Relaxed crystal structures

Ga2SnSiS6 (P1), relaxed in r2SCAN+rVV10:
{"group": "P1", "cell": {"a": 6.23, "b": 6.434, "c": 6.084, "alpha": 104.73, "beta": 97.28, "gamma": 97.6}, "sites": [["Sn", "1a", 0.91, 0.01, 0.07], ["Si", "1a", 0.1464, 0.299, 0.6843], ["Ga", "1a", 0.5646, 0.0201, 0.5263], ["Ga", "1a", 0.4424, 0.453, 0.2533], ["S", "1a", 0.3616, 0.5569, 0.9263], ["S", "1a", 0.8311, 0.2804, 0.804], ["S", "1a", 0.6996, 0.7123, 0.4929], ["S", "1a", 0.5319, 0.1094, 0.1867], ["S", "1a", 0.0989, 0.3989, 0.3715], ["S", "1a", 0.227, -0.0148, 0.629]]}

PbGa2SiS6 (P1), relaxed in r2SCAN+rVV10:
{"group": "P1", "cell": {"a": 6.194, "b": 6.411, "c": 6.072, "alpha": 104.81, "beta": 97.5, "gamma": 97.39}, "sites": [["Pb", "1a", 0.918, 0.98, 0.066], ["Si", "1a", 0.1328, 0.3067, 0.686], ["Ga", "1a", 0.5561, 0.029, 0.5279], ["Ga", "1a", 0.4323, 0.4545, 0.2583], ["S", "1a", 0.3495, 0.5643, 0.9326], ["S", "1a", 0.8202, 0.2857, 0.8079], ["S", "1a", 0.694, 0.7192, 0.4926], ["S", "1a", 0.5171, 0.1095, 0.1852], ["S", "1a", 0.0882, 0.4024, 0.3721], ["S", "1a", 0.2148, 0.9901, 0.6285]]}

PbGa2GeS6 (P1), relaxed in r2SCAN+rVV10:
{"group": "P1", "cell": {"a": 6.223, "b": 6.372, "c": 6.185, "alpha": 102.34, "beta": 98.44, "gamma": 98.22}, "sites": [["Pb", "1a", 0.918, 0.985, 0.066], ["Ge", "1a", 0.1485, 0.3099, 0.6657], ["Ga", "1a", 0.5654, 0.0259, 0.5109], ["Ga", "1a", 0.4447, 0.4606, 0.2344], ["S", "1a", 0.371, 0.5792, 0.9144], ["S", "1a", 0.824, 0.2803, 0.7871], ["S", "1a", 0.7061, 0.719, 0.4684], ["S", "1a", 0.5247, 0.116, 0.1738], ["S", "1a", 0.0984, 0.4077, 0.3379], ["S", "1a", 0.2299, 0.9804, 0.6128]]}

PbGa2SiS6 (P1), relaxed in r2SCAN+rVV10:
{"group": "P1", "cell": {"a": 6.207, "b": 6.407, "c": 6.174, "alpha": 106.1, "beta": 96.88, "gamma": 98.79}, "sites": [["Pb", "1a", 0.9, 0.89, 0.91], ["Si", "1a", 0.2342, 0.4319, 0.6435], ["Ga", "1a", 0.6526, 0.1737, 0.4855], ["Ga", "1a", 0.5124, 0.5621, 0.2293], ["S", "1a", 0.4478, 0.6959, 0.9181], ["S", "1a", 0.9272, 0.4209, 0.7757], ["S", "1a", 0.7853, 0.8537, 0.4491], ["S", "1a", 0.6303, 0.2408, 0.1509], ["S", "1a", 0.1849, 0.5319, 0.3489], ["S", "1a", 0.3226, 0.1224, 0.6044]]}

SrGa2SiS6 (P1), relaxed in r2SCAN+rVV10:
{"group": "P1", "cell": {"a": 6.158, "b": 6.386, "c": 6.013, "alpha": 106.88, "beta": 97.62, "gamma": 96.93}, "sites": [["Sr", "1a", 0.925, 0.925, 0.062], ["Si", "1a", 0.073, 0.3405, 0.702], ["Ga", "1a", 0.512, 0.0713, 0.5467], ["Ga", "1a", 0.3807, 0.4781, 0.2899], ["S", "1a", 0.2954, 0.5991, 0.9658], ["S", "1a", 0.77, 0.3333, 0.836], ["S", "1a", 0.6492, 0.7563, 0.5194], ["S", "1a", 0.4712, 0.1338, 0.1951], ["S", "1a", 0.0345, 0.4251, 0.3865], ["S", "1a", 0.161, 1.019, 0.6337]]}

Ga2SnSiS6 (P1), relaxed in r2SCAN+rVV10:
{"group": "P1", "cell": {"a": 6.212, "b": 6.22, "c": 6.256, "alpha": 99.64, "beta": 99.95, "gamma": 99.5}, "sites": [["Sn", "1a", 0.912, 0.015, 0.055], ["Ga", "1a", 0.1692, 0.291, 0.6525], ["Ga", "1a", 0.5615, 0.0026, 0.5019], ["Si", "1a", 0.4462, 0.4506, 0.2124], ["S", "1a", 0.4055, 0.5652, 0.9136], ["S", "1a", 0.83, 0.263, 0.7587], ["S", "1a", 0.6955, 0.6828, 0.4472], ["S", "1a", 0.5307, 0.1233, 0.1686], ["S", "1a", 0.1257, 0.4087, 0.3129], ["S", "1a", 0.2327, 0.9484, 0.5961]]}

Ga2SnSiS6 (P1), relaxed in r2SCAN+rVV10:
{"group": "P1", "cell": {"a": 6.113, "b": 6.31, "c": 6.285, "alpha": 99.42, "beta": 97.75, "gamma": 102.47}, "sites": [["Sn", "1a", 0.926, 0.985, 0.05], ["Ga", "1a", 0.1804, 0.5571, 0.3511], ["Ga", "1a", 0.4462, 0.1307, 0.5103], ["Si", "1a", 0.5847, 0.4108, 0.0544], ["S", "1a", 0.2718, 0.4988, 1.0112], ["S", "1a", 0.7177, 0.3864, 0.7619], ["S", "1a", 0.8333, 0.6636, 0.2929], ["S", "1a", 0.5438, 0.0975, 0.1588], ["S", "1a", 0.1001, 0.2184, 0.4498], ["S", "1a", 0.4052, 0.8118, 0.6215]]}

Ga2SnSiS6 (P1), relaxed in PBEsol:
{"group": "P1", "cell": {"a": 6.043, "b": 6.311, "c": 6.27, "alpha": 98.5, "beta": 97.66, "gamma": 103.92}, "sites": [["Sn", "1a", 0.93, 0.987, 0.045], ["Ga", "1a", 0.1769, 0.5445, 0.3524], ["Ga", "1a", 0.4413, 0.1192, 0.5099], ["Si", "1a", 0.5802, 0.3967, 0.0522], ["S", "1a", 0.2598, 0.4773, 0.0078], ["S", "1a", 0.7184, 0.3793, 0.7602], ["S", "1a", 0.8304, 0.6525, 0.2906], ["S", "1a", 0.5317, 0.0791, 0.1551], ["S", "1a", 0.0898, 0.2021, 0.4528], ["S", "1a", 0.4064, 0.799, 0.6248]]}
